Relaxed structures: amorphous Ta82Zn18 oxide

A learned potential made each cell by melting and quenching, and DFT then relaxed it at 0 K.

A cell of the glass, with its volume free (O71Ta26Zn6), relaxed in r2SCAN+rVV10:
103
Lattice="11.2777 0 0 0 11.2777 0 0 0 11.2777" pbc="T T T"
Ta 3.462 3.41 0.121
O 4.199 10.024 0.113
Ta 4.981 0.473 0.151
O 1.075 5.937 0.162
O 6.655 8.169 0.372
O 9.333 7.15 0.826
O 4.707 2.193 1.128
O 3.499 4.991 1.054
Ta 2.559 6.755 1.061
O 1.925 2.704 1.237
O 4.429 7.428 1.154
O 8.506 3.31 1.357
Ta 9.115 5.272 1.38
O 1.774 8.571 1.379
Ta 0.889 1.212 1.487
Zn 6.184 7.075 1.964
O 5.549 11.197 1.956
O 8.109 0.193 2.172
O 10.564 1.769 2.219
O 1.881 0.006 2.544
O 10.451 5.136 2.565
Ta 8.67 1.831 2.692
O 7.567 5.88 2.652
Zn 5.213 1.714 2.935
O 2.209 6.477 2.894
O 10.884 9.816 2.919
Ta 1.561 9.423 2.985
O 6.138 8.539 3.281
Ta 6.769 10.312 3.29
O 6.934 2.46 3.399
O 3.073 8.945 4.024
O 3.84 1.706 4.183
Zn 11.007 4.38 4.261
O 9.237 7.437 4.255
O 0.648 8.187 4.337
O 8.434 9.963 4.309
O 8.954 4.31 4.518
O 8.971 1.65 4.581
O 0.315 2.603 4.625
Ta 8.044 6.002 4.568
Ta 10.106 9.199 4.568
O 5.868 10.989 4.644
Ta 2.02 6.87 4.816
Zn 4.861 8.397 4.796
O 3.994 6.495 4.95
O 6.561 4.453 5.099
O 0.972 5.467 5.242
Ta 7.574 2.83 5.325
O 11.164 10.833 5.311
O 6.445 6.77 5.425
Ta 0.406 1.271 5.844
O 4.07 3.86 5.837
Ta 4.128 1.946 5.947
O 6.072 1.978 6.1
Ta 5.045 5.422 6.183
O 2.216 1.279 6.308
O 8.667 6.14 6.51
O 2.264 7.752 6.528
O 10.144 8.703 6.547
O 5.925 8.85 6.594
O 8.567 3.273 6.909
O 4.282 0.078 7.075
Zn 7.185 7.44 7.217
O 10.814 1.66 7.475
O 4.022 6.216 7.6
O 6.337 5.033 7.725
Ta 8.734 4.847 7.911
Ta 5.582 10.12 7.915
O 3.707 2.529 7.993
O 7.322 11.016 8.017
Ta 10.763 8.95 8.289
O 10.477 4.896 8.443
Ta 2.708 7.444 8.358
O 1.285 8.87 8.6
Ta 3.282 0.921 8.662
O 4.145 8.906 8.712
O 1.466 0.377 8.79
O 1.412 6.124 8.772
O 10.051 10.614 8.843
O 7.833 6.63 8.941
Ta 11.066 1.119 9.331
O 4.937 0.17 9.393
O 7.91 3.929 9.431
O 9.95 7.803 9.458
O 6.43 9.317 9.543
Ta 6.298 5.094 9.736
O 5.349 6.68 9.812
Ta 8.038 10.965 9.796
O 0.006 2.863 9.907
O 2.239 3.941 10.044
Ta 0.554 4.859 9.953
O 9.164 1.255 10.066
O 5.068 3.824 10.322
O 3.02 7.517 10.43
O 3.316 1.407 10.583
Zn 9.033 3.058 10.735
Ta 8.272 7.63 10.67
Ta 4.864 8.357 10.676
O 8.661 9.556 10.825
O 6.822 0.592 10.931
O 10.105 4.773 11.054
O 0.377 0.463 11.166
O 7.401 5.709 11.251

A cell of the glass, with its volume free (O70Ta26Zn5), relaxed in r2SCAN+rVV10:
101
Lattice="10.9853 0 0 0 10.9853 0 0 0 10.9853" pbc="T T T"
O 2.294 4.716 0.096
O 9.58 8.235 0.056
Zn 8.598 0.903 0.229
O 1.664 1.825 0.293
Ta 4.385 4.707 0.443
O 6.287 4.757 0.531
O 0.312 6.042 0.489
Ta 0.829 3.485 0.552
Ta 8.072 3.813 0.61
O 7.29 2.151 0.728
O 9.921 3.204 0.699
O 8.591 5.861 0.745
O 4.036 2.939 0.944
O 2.526 7.864 1.025
O 9.771 10.797 1.103
O 6.389 7.827 1.152
Ta 5.564 9.414 1.152
O 4.274 0.348 1.267
Ta 9.944 6.94 1.559
O 4.036 5.811 1.982
O 0.189 8.436 2.04
O 6.634 10.644 2.136
O 1.059 3.76 2.37
O 4.214 9.079 2.499
O 8.172 3.996 2.57
Ta 10.161 9.911 2.641
O 8.762 8.281 2.673
Ta 3.076 7.304 2.777
Zn 2.65 10.396 2.862
Ta 5.471 0.987 2.975
O 10.193 5.743 3.046
O 6.174 2.622 3.237
O 1.662 6.291 3.283
O 0.781 10.693 3.375
O 9.134 0.562 3.675
O 3.666 0.855 3.76
Ta 0.579 4.715 3.975
Ta 7.26 4.146 4.145
O 2.23 8.758 4.156
O 4.285 6.846 4.306
O 7.756 6.026 4.376
O 10.709 3.051 4.564
O 2.452 4.333 4.642
Ta 8.433 7.787 4.575
O 10.104 9.025 4.632
O 5.489 4.471 4.726
O 5.836 0.409 4.78
O 6.894 8.787 4.801
Ta 9.587 1.59 5.1
Ta 0.941 9.601 5.292
O 8.144 3.073 5.402
Ta 3.893 5.224 5.351
Zn 4.996 8.185 5.432
O 0.052 5.854 5.495
Ta 3.999 0.534 5.751
O 10.752 0.33 5.94
O 2.234 10.905 5.929
Zn 6.94 10.344 6.136
O 3.804 2.328 6.298
O 4.51 9.713 6.391
O 8.337 0.644 6.499
O 2.943 6.52 6.513
O 8.674 7.692 6.46
O 0.928 8.274 6.609
O 5.499 6.748 6.736
Ta 1.033 6.295 7.037
O 1.263 4.266 7.059
O 4.281 4.556 7.156
O 7.889 5.305 7.187
O 9.885 2.627 7.341
O 4.91 0.677 7.613
O 6.481 2.881 7.641
Ta 7.197 7.223 7.628
Ta 8.185 3.612 7.784
O 6.608 9.124 7.751
Ta 9.698 0.46 7.951
Ta 4.616 2.751 8.093
Ta 0.945 2.835 8.197
O 10.629 6.44 8.302
O 9.805 9.594 8.294
Ta 4.222 6.183 8.389
O 0.464 0.958 8.462
O 3.947 8.196 8.484
Ta 4.757 9.845 8.558
O 2.729 2.417 8.842
O 2.233 6.051 8.753
O 6.034 6.488 9.095
O 8.299 7.246 9.182
O 8.633 1.001 9.316
Ta 10.11 8.036 9.294
O 4.522 4.353 9.418
O 0.304 3.752 9.599
O 8.265 3.936 9.589
O 3.389 10.742 9.647
O 5.038 1.877 9.796
O 0.987 8.133 9.78
O 5.694 9.731 10.256
O 3.945 6.482 10.435
Ta 1.945 6.711 10.615
Ta 3.522 1.341 10.745
Zn 7.057 6.65 10.77

A cell of the glass, with its volume free (O71Ta26Zn6), relaxed in r2SCAN+rVV10:
103
Lattice="11.1791 0 0 0 11.1791 0 0 0 11.1791" pbc="T T T"
Ta 8.033 4.599 0.07
O 3.94 5.899 0.355
O 6.2 4.329 0.491
Ta 2.837 10.288 0.457
O 9.409 10.868 0.46
O 5.962 1.448 0.575
O 10.637 8.396 0.715
Zn 5.663 8.474 0.725
O 6.85 10.075 1.084
O 3.439 0.858 1.21
O 8.655 3.129 1.511
O 1.405 9.924 1.617
Zn 10.582 2.871 1.666
Ta 5.123 5.308 1.714
O 1.245 2.706 1.85
O 3.926 3.709 1.807
O 8.215 5.549 1.755
O 4.414 9.82 1.768
O 6.007 7.005 1.883
Ta 5.485 0.244 1.988
Ta 8.46 10.413 2.083
Ta 2.925 2.302 2.436
Ta 0.263 8.206 2.436
O 2.079 7.509 2.595
O 8.829 8.706 2.596
O 10.779 6.565 2.976
O 7.127 0.223 3.13
Ta 8.179 4.062 3.147
O 6.257 4.239 3.148
Zn 7.663 7.156 3.055
O 9.75 0.434 3.152
Zn 0.479 11.031 3.243
O 4.813 1.411 3.304
O 10.238 3.91 3.427
O 4.182 5.712 3.48
O 1.946 0.903 3.731
O 0.109 9.277 3.887
Ta 2.651 6.498 4.041
O 8.01 2.517 4.265
O 3.165 3.063 4.274
Zn 5.161 3.168 4.301
O 8.53 5.624 4.287
Ta 10.477 5.425 4.584
O 6.741 7.996 4.612
O 1.315 5.359 4.66
Ta 8.824 0.929 4.913
O 8.485 10.209 5.244
Ta 2.355 1.661 5.455
O 10.338 7.173 5.539
O 2.883 7.492 5.601
O 5.787 10.62 5.707
O 10.319 1.567 5.771
Ta 7.019 9.169 5.925
O 5.834 3.076 6.131
O 10.217 4.345 6.173
O 1.516 0.19 6.341
O 3.953 1.329 6.32
O 1.414 3.024 6.302
O 7.643 1.138 6.464
O 4.219 5.318 6.547
Ta 5.801 1.073 6.778
Ta 10.913 2.928 7.221
Ta 10.338 7.872 7.232
O 8.387 8.41 7.238
O 0.057 9.517 7.23
Ta 2.695 6.457 7.274
Ta 5.557 4.464 7.509
O 6.802 5.835 7.563
O 0.782 6.692 7.558
O 5.944 8.504 7.585
Ta 1.165 10.854 8.139
O 9.528 1.997 8.216
O 2.914 10.034 8.168
O 2.469 4.89 8.298
O 5.594 10.973 8.251
O 0.924 1.578 8.375
O 9.389 6.525 8.397
O 3.603 7.507 8.428
O 5.766 2.298 8.512
O 11.115 4.191 8.66
Ta 7.327 7.383 8.767
Ta 4.512 9.268 8.952
O 4.811 4.658 9.202
O 10.491 10.861 9.295
O 11.009 8.065 9.375
Ta 10.971 5.866 9.503
O 7.676 0.279 9.771
Ta 5.985 0.988 9.905
Ta 9.3 1.399 9.943
O 8.394 8.628 9.9
O 5.874 8.172 9.97
Ta 3.073 4.868 10.135
O 7.465 6.009 10.077
O 8.118 2.893 10.233
O 1.79 11.103 10.223
Zn 1.334 1.888 10.331
Ta 10.009 9.326 10.394
O 4.64 10.822 10.354
O 1.433 5.899 10.451
O 2.688 3.158 10.565
O 3.375 8.81 10.597
O 9.906 5.236 10.862
O 10.7 2.064 10.994

A cell of the glass, with its volume free (O71Ta26Zn6), relaxed in r2SCAN+rVV10:
103
Lattice="11.1514 0 0 0 11.1514 0 0 0 11.1514" pbc="T T T"
Ta 1.307 7.122 0.012
O 0.168 10.157 0.008
Ta 8.779 7.656 0.219
O 7.303 6.507 0.269
O 8.847 4.018 0.5
O 8.049 9.425 0.519
O 3.233 1.371 0.818
O 3.467 3.967 1.152
O 5.13 9.558 1.193
O 6.79 0.304 1.258
O 0.492 2.664 1.292
O 1.495 8.29 1.431
O 6.177 4.252 1.45
O 1.346 5.78 1.528
Ta 4.875 0.728 1.645
Ta 9.893 2.947 1.695
O 9.073 1.322 1.972
Zn 2.251 2.721 1.996
Zn 0.539 9.951 1.957
O 8.889 7.21 2.107
O 9.854 9.961 2.494
Ta 8.23 10.702 2.462
O 5.196 2.17 2.607
Ta 1.899 6.781 3.021
O 5.873 6.993 2.971
Ta 5.004 8.932 3.033
O 7.064 9.099 3.008
Ta 5.635 5.039 3.066
O 3.691 5.506 3.117
O 3.354 8.055 3.124
O 4.32 10.824 3.174
O 9.914 3.85 3.294
O 7.469 5.222 3.654
Ta 7.883 7.279 3.703
O 0.352 7.614 3.691
O 1.276 10.552 3.669
O 2.708 2.812 3.963
O 7.68 0.259 4.144
Zn 3.589 1.083 4.391
O 1.624 5.468 4.472
O 5.143 4.141 4.642
O 9.473 6.218 4.636
O 8.926 8.585 4.624
Ta 3.204 4.474 4.798
O 7.762 2.898 4.877
Ta 8.977 4.351 4.939
O 5.184 8.993 4.979
O 5.207 1.504 5.36
Ta 10.521 7.877 5.367
O 6.944 6.991 5.491
Ta 1.271 10.43 5.503
Ta 7.048 1.269 5.606
O 3.998 6.338 5.651
O 1.542 8.271 5.824
O 3.096 10.917 5.759
O 10.217 3.393 5.94
O 10.631 9.705 5.888
O 0.607 1.014 6.035
Ta 5.264 7.507 6.214
O 3.225 3.963 6.725
O 8.88 0.868 6.771
O 8.169 4.971 6.781
Zn 4.603 10.637 6.929
O 6.556 10.97 6.859
Zn 4.614 2.587 6.971
O 9.818 7.151 7.016
O 6.555 2.647 7.185
Ta 10.752 2.028 7.27
O 1.145 6.223 7.306
O 7.693 8.733 7.263
O 4.026 8.668 7.39
Ta 2.218 7.962 7.621
O 1.545 9.811 7.694
Ta 8.082 6.865 7.789
Ta 8.314 10.413 7.788
O 0.854 3.353 7.869
O 6.078 6.781 7.858
O 4.178 1.089 8.135
Ta 2.004 4.819 8.131
Ta 7.773 3.612 8.228
O 3.345 6.345 8.441
O 9.374 2.83 8.5
O 9.932 9.812 8.604
O 11.139 0.9 8.752
O 7.877 5.316 9.193
Ta 0.489 10.302 9.364
O 7.506 10.898 9.404
O 3.233 3.3 9.542
Zn 4.931 7.059 9.485
O 8.53 7.667 9.452
O 1.419 8.187 9.471
O 2.219 0.124 9.79
Ta 3.518 1.36 9.879
O 6.872 3.102 9.865
O 5.663 8.752 9.879
O 1.578 5.228 10.015
O 5.268 5.204 10.281
O 5.105 0.506 10.622
Ta 3.467 4.889 10.792
Ta 6.39 10.128 10.783
Ta 7.125 4.629 11.003
O 3.297 6.788 11.15
O 10.549 7.04 11.073

A cell of the glass, with its volume free (O70Ta26Zn5), relaxed in r2SCAN+rVV10:
101
Lattice="11.2709 0 0 0 11.2709 0 0 0 11.2709" pbc="T T T"
O 1.384 2.907 0.388
O 8.189 10.089 0.521
Zn 9.045 2.647 0.592
O 3.281 7.913 0.715
Zn 0.444 7.626 0.82
Zn 4.368 3.371 0.895
O 8.012 4.179 0.901
O 3.225 4.928 0.861
O 7.603 6.547 0.941
O 10.579 4.778 0.97
Ta 1.293 4.582 1.147
O 0.552 0.575 1.251
O 3.004 11.057 1.252
O 5.919 9.817 1.498
Ta 9.159 5.733 1.789
O 10.111 7.359 1.861
Ta 2.975 9.29 1.894
O 9.739 2.295 2.343
Ta 7.689 10.086 2.336
O 1.219 8.959 2.369
Ta 10.741 0.862 2.746
O 4.713 3.265 2.733
O 1.139 6.105 2.665
O 1.615 3.691 2.89
O 9.48 10.729 2.867
O 6.93 0.396 3.135
O 7.75 8.483 3.358
O 3.908 8.752 3.402
Zn 0.067 7.805 3.454
O 9.291 5.359 3.616
O 3.509 5.532 4.074
Ta 1.69 5.044 4.188
O 0.422 1.306 4.295
Ta 4.595 3.896 4.411
O 6.187 4.902 4.613
O 10.247 8.715 4.802
O 4.83 10.631 4.821
Ta 6.3 0.66 4.91
O 0.343 6.489 5.097
Ta 8.495 8.492 5.133
O 5.056 2.11 5.197
O 0.299 4.017 5.227
Ta 4.207 8.944 5.313
O 2.785 3.619 5.444
O 2.303 8.473 5.424
O 7.666 10.264 5.397
Ta 9.922 5.07 5.461
O 5.597 7.699 5.519
O 7.627 1.707 5.66
O 9.163 3.468 5.693
O 8.317 6.622 5.674
Ta 1.097 2.082 5.998
O 2.48 0.926 6.237
Ta 6.21 5.91 6.311
Ta 1.17 7.573 6.631
O 4.54 5.202 6.693
O 6.035 0.078 6.904
Zn 4.179 0.991 6.985
O 11.112 1.295 7.058
O 7.135 4.415 7.09
O 2.071 6.08 7.108
O 8.472 8.757 7.15
Ta 8.077 2.765 7.242
O 4.019 9.491 7.183
O 9.791 5.462 7.334
O 10.719 7.697 7.5
Ta 7.611 10.523 7.485
O 1.42 3.331 7.567
Ta 2.986 4.299 7.642
O 8.653 0.748 7.755
O 6.838 6.938 7.818
O 4.139 2.829 8.102
Ta 8.746 6.862 8.132
O 1.464 8.977 8.051
O 9.537 2.994 8.395
O 6.7 2.249 8.527
O 4.398 0.347 8.871
O 10.294 10.585 8.885
Ta 10.349 1.289 8.976
Ta 3.429 9.639 9.008
Ta 11.022 8.938 9.128
O 7.219 9.945 9.197
O 3.105 5.013 9.353
O 3.226 7.745 9.351
O 8.064 5.58 9.541
Ta 5.169 1.975 9.592
O 9.451 7.839 9.589
O 0.795 1.398 9.723
O 2.289 10.713 10.04
O 4.851 9.441 10.259
O 9.406 1.432 10.559
O 5.76 3.604 10.718
Ta 3.333 6.407 10.704
O 5.263 6.236 10.801
O 0.487 8.922 10.764
O 6.159 0.822 10.896
Ta 6.896 5.259 10.939
Ta 6.402 10.28 10.946
O 3.636 1.969 10.956
Ta 1.959 0.995 11.225
O 1.356 6.171 11.158

A cell of the glass, with its volume free (O71Ta26Zn6), relaxed in r2SCAN+rVV10:
103
Lattice="11.1442 0 0 0 11.1442 0 0 0 11.1442" pbc="T T T"
O 6.321 2.755 0.036
Ta 2.842 3.983 0.109
Ta 10.954 2.514 0.269
O 3.372 8.365 0.303
Ta 4.693 9.736 0.356
O 0.752 9.104 0.478
O 5.435 0.563 0.685
O 2.745 10.986 0.689
Ta 1.724 7.493 0.771
O 7.879 7.188 0.851
O 2.863 5.732 1.13
O 0.198 6.228 1.174
O 0.314 0.695 1.271
O 1.845 2.599 1.278
Ta 5.449 2.276 1.691
O 4.238 3.842 1.655
Zn 10.785 10.174 1.971
O 10.666 3.295 2.09
O 9.257 9.2 2.086
Ta 2.173 0.957 2.259
O 5.025 9.653 2.262
O 9.108 5.613 2.463
O 3.974 1.375 2.632
Ta 8.604 7.555 2.608
O 6.941 2.795 2.675
Ta 10.852 5.021 2.671
O 1.766 7.78 2.668
Ta 3.749 5.432 3.026
O 4.399 7.126 3.006
O 1.46 10.365 2.987
O 1.678 5.061 3.323
O 6.988 7.859 3.445
O 5.421 4.743 3.635
Ta 5.335 8.735 3.886
O 1.614 1.614 4.019
O 9.955 7.516 4.031
Ta 1.759 8.892 4.199
Ta 6.788 3.735 4.451
O 10.762 4.892 4.631
O 3.525 9.179 4.658
O 6.312 10.157 4.744
O 5.861 2.082 4.85
O 7.913 5.282 4.819
O 3.359 5.432 4.959
O 8.878 0.384 5.229
O 1.164 7.284 5.24
O 0.25 9.622 5.172
O 8.449 2.962 5.425
Ta 1.539 5.322 5.38
O 5.45 7.643 5.622
Ta 1.858 1.715 5.846
Ta 10.288 8.107 5.861
O 3.635 2.321 6.095
O 1.436 3.579 6.085
Ta 9.277 4.794 6.11
O 8.535 8.795 6.064
Ta 7.603 10.505 6.116
O 5.975 4.1 6.333
O 2.427 11.126 6.487
O 0.078 1.137 6.624
Ta 9.336 1.709 6.743
Ta 5.445 2.251 6.704
O 10.181 6.381 6.677
O 7.063 1.147 6.897
O 10.23 3.445 6.991
Zn 0.673 10.452 7.209
O 1.892 5.868 7.309
Ta 5.455 8.015 7.396
O 6.097 9.749 7.402
O 11.05 8.744 7.549
O 8.061 4.921 7.61
O 9.052 10.908 7.659
O 4.761 6.048 7.914
Zn 3.575 10.53 8.002
O 4.629 1.083 8.068
O 3.653 8.28 8.115
Ta 6.355 4.979 8.324
O 6.92 7.203 8.343
O 8.993 1.981 8.617
O 5.855 3.127 8.644
Ta 2.884 6.505 8.663
O 1.878 10.272 8.977
Zn 10.342 8.573 9.28
Ta 8.834 0.287 9.562
O 6.992 0.538 9.732
O 3.403 5 9.732
O 9.505 6.941 9.831
O 8.314 9.334 9.814
Ta 5.31 1.393 9.878
O 10.542 10.425 9.944
O 4.439 10.714 9.852
O 1.535 6.965 9.952
O 0.862 1.541 10.07
O 6.914 5.375 10.084
Ta 7.68 7.625 10.187
Zn 10.68 5.563 10.456
O 3.812 2.451 10.604
Ta 1.195 10.874 10.555
O 0.993 4.108 10.702
Zn 7.856 3.793 10.835
O 9.688 3.91 10.813
O 5.97 8.586 10.765
O 9.401 1.375 11.074
